Relaxed structures: P63mc InN(0001)A on P-3m1 HfS2(0001)

4 cells of InN(0001)A on 4 of HfS2(0001), with [2-1-10] along [11-20]; the film is strained by +2.5% and +2.5% in the plane and −2.0% along its normal. The learned potential PET-MAD placed the film on the substrate, for up to three pairs of terminations. DFT then relaxed up to 6 Å on each side of the interface, with the rest of the substrate held and the rest of the film rigid, and the same atoms of each slab alone.

The interface (16 Hf, 32 In, 32 N and 32 S atoms), relaxed in r2SCAN+rVV10:
112
Lattice="7.2596 0 0 -3.6298 6.287 0 0 0 56" pbc="T T F"
S 1.813 1.04 6.563
S 5.443 1.04 6.563
S -0.002 4.183 6.563
S 3.628 4.183 6.563
Hf 1.81 3.13 7.999
Hf 5.439 3.13 7.999
Hf -0.005 6.273 7.999
Hf 3.624 6.273 7.999
S -0.003 2.088 9.434
S 3.626 2.088 9.434
S -1.818 5.232 9.434
S 1.812 5.232 9.434
S 1.815 1.048 12.445
S 5.445 1.048 12.445
S 0 4.191 12.445
S 3.63 4.191 12.445
Hf 0 0 13.88
Hf 3.63 0 13.88
Hf -1.815 3.143 13.88
Hf 1.815 3.143 13.88
S 0 2.096 15.316
S 3.63 2.096 15.316
S -1.815 5.239 15.316
S 1.815 5.239 15.316
S 1.815 1.048 18.33
S 5.445 1.048 18.33
S 0 4.191 18.33
S 3.63 4.191 18.33
Hf 0 0 19.766
Hf 3.63 0 19.766
Hf -1.815 3.143 19.766
Hf 1.815 3.143 19.766
S 0 2.096 21.201
S 3.63 2.096 21.201
S -1.815 5.239 21.201
S 1.815 5.239 21.201
S 1.908 1.03 24.136
S 3.726 4.183 24.137
S 5.484 1.096 24.175
S -0.166 4.248 24.199
Hf 1.726 3.233 25.273
Hf 0.043 0.003 25.485
Hf 3.716 0.09 25.681
Hf 5.338 3.019 25.837
S 0.137 2.086 27.01
S 1.901 5.144 26.978
S -1.754 5.306 27.115
N 4.418 1.469 27.181
S 3.263 2.736 27.259
In 4.9 1.283 29.372
In 1.211 1.364 29.466
In 3.059 4.431 29.483
In -0.621 4.513 29.543
N 6.697 0.249 30.001
N 3.043 0.331 30.016
N 4.882 3.378 30.035
N 1.197 3.456 30.036
In 3.055 0.304 32.228
In 6.685 0.271 32.218
In 1.228 3.433 32.245
In 4.872 3.401 32.235
N 1.231 1.334 32.794
N 4.879 1.315 32.808
N -0.587 4.488 32.791
N 3.058 4.463 32.792
In 1.238 1.327 34.997
In 4.868 1.327 34.997
In -0.577 4.471 34.997
In 3.053 4.471 34.997
N 3.053 0.279 35.624
N 6.683 0.279 35.624
N 1.238 3.423 35.624
N 4.868 3.423 35.624
In 3.054 0.28 37.8
In 6.684 0.28 37.8
In 1.239 3.423 37.8
In 4.869 3.423 37.8
N 1.239 1.328 38.428
N 4.869 1.328 38.428
N -0.576 4.471 38.428
N 3.054 4.471 38.428
In 1.238 1.327 40.604
In 4.868 1.327 40.604
In -0.577 4.471 40.604
In 3.053 4.471 40.604
N 3.053 0.279 41.231
N 6.683 0.279 41.231
N 1.238 3.423 41.231
N 4.868 3.423 41.231
In 3.054 0.28 43.407
In 6.684 0.28 43.407
In 1.239 3.423 43.407
In 4.869 3.423 43.407
N 1.239 1.328 44.035
N 4.869 1.328 44.035
N -0.576 4.471 44.035
N 3.054 4.471 44.035
In 4.867 1.325 46.185
In 1.238 1.353 46.208
In -0.554 4.455 46.211
In 3.03 4.456 46.21
N 3.071 0.29 46.822
N 6.665 0.29 46.822
N 1.239 3.421 46.788
N 4.868 3.399 46.821
In 2.832 0.147 48.972
In 6.906 0.152 48.971
In 1.24 3.419 49.008
In 4.866 3.666 48.972
N 1.24 1.362 49.499
N -0.547 4.445 49.484
N 3.022 4.451 49.489

The strained slab of P63mc InN(0001)A alone (32 In and 32 N atoms), relaxed in r2SCAN+rVV10:
64
Lattice="7.2596 0 0 -3.6298 6.287 0 0 0 34.56" pbc="T T F"
N -0.544 2.359 6.567
In 1.098 1.411 7.7
In 5.073 1.411 7.7
In -0.545 4.255 7.7
N 3.085 0.263 8.138
In 3.085 4.455 8.326
N 6.715 0.23 8.579
N 1.299 3.424 8.579
N 4.871 3.424 8.578
In 3.085 0.262 10.442
In 6.714 0.291 10.733
In 1.244 3.391 10.733
In 4.925 3.391 10.733
N 1.308 1.288 11.268
N 4.861 1.288 11.268
N -0.546 4.498 11.268
N 3.084 4.454 11.283
In 1.269 1.31 13.45
In 4.899 1.31 13.45
In -0.546 4.453 13.45
In 3.084 4.453 13.45
N 3.084 0.262 14.078
N 6.714 0.262 14.078
N 1.269 3.405 14.078
N 4.899 3.405 14.078
In 3.085 0.262 16.254
In 6.714 0.262 16.254
In 1.27 3.406 16.254
In 4.9 3.406 16.254
N 1.27 1.31 16.882
N 4.899 1.31 16.882
N -0.545 4.454 16.882
N 3.085 4.454 16.882
In 1.269 1.31 19.058
In 4.899 1.31 19.058
In -0.546 4.453 19.058
In 3.084 4.453 19.058
N 3.084 0.262 19.685
N 6.714 0.262 19.685
N 1.269 3.405 19.685
N 4.899 3.405 19.685
In 3.085 0.262 21.861
In 6.714 0.262 21.861
In 1.27 3.406 21.861
In 4.9 3.406 21.861
N 1.27 1.31 22.489
N 4.899 1.31 22.489
N -0.545 4.454 22.489
N 3.085 4.454 22.489
In 4.898 1.307 24.638
In 1.269 1.336 24.661
In -0.523 4.438 24.665
In 3.06 4.438 24.663
N 1.27 3.404 25.241
N 3.101 0.273 25.275
N 6.696 0.272 25.275
N 4.898 3.381 25.274
In 2.863 0.13 27.426
In 6.937 0.134 27.424
In 4.897 3.649 27.426
In 1.27 3.402 27.461
N -0.517 4.428 27.938
N 3.053 4.434 27.942
N 1.27 1.344 27.953

The interface (16 Hf, 32 In, 32 N and 32 S atoms), relaxed in r2SCAN+rVV10:
112
Lattice="7.2596 0 0 -3.6298 6.287 0 0 0 60.48" pbc="T T F"
S 1.813 1.04 7.541
S 5.443 1.04 7.541
S -0.002 4.183 7.541
S 3.628 4.183 7.541
Hf 1.81 3.13 8.977
Hf 5.439 3.13 8.977
Hf -0.005 6.273 8.977
Hf 3.624 6.273 8.977
S -0.003 2.088 10.411
S 3.626 2.088 10.411
S -1.818 5.232 10.411
S 1.812 5.232 10.411
S 1.815 1.048 13.422
S 5.445 1.048 13.422
S 0 4.191 13.422
S 3.63 4.191 13.422
Hf 0 0 14.858
Hf 3.63 0 14.858
Hf -1.815 3.143 14.858
Hf 1.815 3.143 14.858
S 0 2.096 16.294
S 3.63 2.096 16.294
S -1.815 5.239 16.294
S 1.815 5.239 16.294
S 1.815 1.048 19.307
S 5.445 1.048 19.307
S 0 4.191 19.307
S 3.63 4.191 19.307
Hf 0 0 20.743
Hf 3.63 0 20.743
Hf -1.815 3.143 20.743
Hf 1.815 3.143 20.743
S 0 2.096 22.179
S 3.63 2.096 22.179
S -1.815 5.239 22.179
S 1.815 5.239 22.179
S 1.808 1.037 25.122
S 5.446 1.038 25.125
S 3.628 4.189 25.121
S -0.003 4.183 25.166
Hf 3.625 6.28 26.538
Hf 3.624 0.023 26.56
Hf 1.836 3.122 26.561
Hf 5.414 3.123 26.56
S -0.005 2.085 28.026
S 3.626 2.089 28.032
S -1.823 5.234 28.024
S 1.813 5.234 28.026
In -0.024 2.067 30.778
In -1.852 5.237 30.779
In 1.806 5.237 30.778
N 1.716 0.994 31.21
N 5.495 0.994 31.209
N -0.023 4.18 31.186
N 3.607 4.267 31.21
In 1.818 1.052 33.352
In 5.392 1.052 33.35
In 3.606 4.146 33.351
In -0.024 4.179 33.442
N -0.025 2.083 33.986
N 3.605 2.083 34.019
N -1.839 5.227 33.986
N 1.791 5.227 33.986
In -0.024 2.083 36.172
In 3.606 2.083 36.172
In -1.839 5.227 36.172
In 1.791 5.227 36.172
N 1.79 1.035 36.8
N 5.42 1.035 36.8
N -0.024 4.179 36.8
N 3.605 4.179 36.8
In 1.791 1.035 38.975
In 5.421 1.035 38.975
In -0.024 4.178 38.975
In 3.606 4.178 38.975
N -0.024 2.082 39.603
N 3.606 2.082 39.603
N -1.839 5.226 39.603
N 1.791 5.226 39.603
In -0.024 2.083 41.779
In 3.606 2.083 41.779
In -1.839 5.227 41.779
In 1.791 5.227 41.779
N 1.79 1.035 42.407
N 5.42 1.035 42.407
N -0.024 4.179 42.407
N 3.605 4.179 42.407
In 1.791 1.035 44.582
In 5.421 1.035 44.582
In -0.024 4.178 44.582
In 3.606 4.178 44.582
N -0.024 2.082 45.21
N 3.606 2.082 45.21
N -1.839 5.226 45.21
N 1.791 5.226 45.21
In -0.023 2.085 47.414
In 3.606 2.081 47.367
In -1.836 5.224 47.414
In 1.789 5.224 47.413
N 1.805 1.043 47.933
N 5.407 1.043 47.931
N -0.024 4.178 47.926
N 3.606 4.16 47.935
In 1.778 1.024 50.136
In 5.439 1.023 50.133
In 3.607 4.194 50.137
In -0.022 4.176 50.166
N -0.021 2.084 50.464
N -1.832 5.221 50.466
N 1.787 5.222 50.47
N 3.609 2.081 50.775
In 3.622 2.076 52.96

The strained slab of P63mc InN(0001)A alone (32 In and 32 N atoms), relaxed in r2SCAN+rVV10:
64
Lattice="7.2596 0 0 -3.6298 6.287 0 0 0 35.84" pbc="T T F"
In -0.027 2.037 6.887
In -1.877 5.245 6.886
In 1.825 5.248 6.886
N 1.765 1.019 7.166
N 5.439 1.022 7.165
N -0.026 4.176 7.155
N 3.603 4.205 7.165
In 1.83 1.056 9.327
In 5.377 1.056 9.326
In 3.603 4.128 9.326
In -0.026 4.175 9.446
N -0.027 2.077 9.954
N 3.603 2.08 10.006
N -1.844 5.224 9.954
N 1.791 5.225 9.954
In -0.027 2.079 12.15
In 3.603 2.079 12.15
In -1.841 5.222 12.15
In 1.788 5.222 12.15
N 1.788 1.031 12.778
N 5.418 1.031 12.778
N -0.027 4.174 12.778
N 3.603 4.174 12.778
In 1.789 1.03 14.954
In 5.418 1.03 14.954
In -0.026 4.174 14.954
In 3.604 4.174 14.954
N -0.026 2.078 15.582
N 3.604 2.078 15.582
N -1.841 5.221 15.582
N 1.789 5.221 15.582
In -0.027 2.079 17.757
In 3.603 2.079 17.757
In -1.841 5.222 17.757
In 1.788 5.222 17.757
N 1.788 1.031 18.385
N 5.418 1.031 18.385
N -0.027 4.174 18.385
N 3.603 4.174 18.385
In 1.789 1.03 20.561
In 5.418 1.03 20.561
In -0.026 4.174 20.561
In 3.604 4.174 20.561
N -0.026 2.078 21.189
N 3.604 2.078 21.189
N -1.841 5.221 21.189
N 1.789 5.221 21.189
In 3.604 2.077 23.346
In -0.025 2.08 23.393
In -1.838 5.22 23.393
In 1.787 5.219 23.392
N 1.803 1.038 23.912
N 5.405 1.038 23.91
N -0.026 4.173 23.904
N 3.604 4.156 23.913
In 1.776 1.019 26.114
In 5.437 1.019 26.112
In -0.024 4.172 26.144
In 3.605 4.19 26.116
N -0.023 2.08 26.442
N -1.835 5.216 26.444
N 1.785 5.217 26.449
N 3.607 2.076 26.754
In 3.619 2.072 28.938
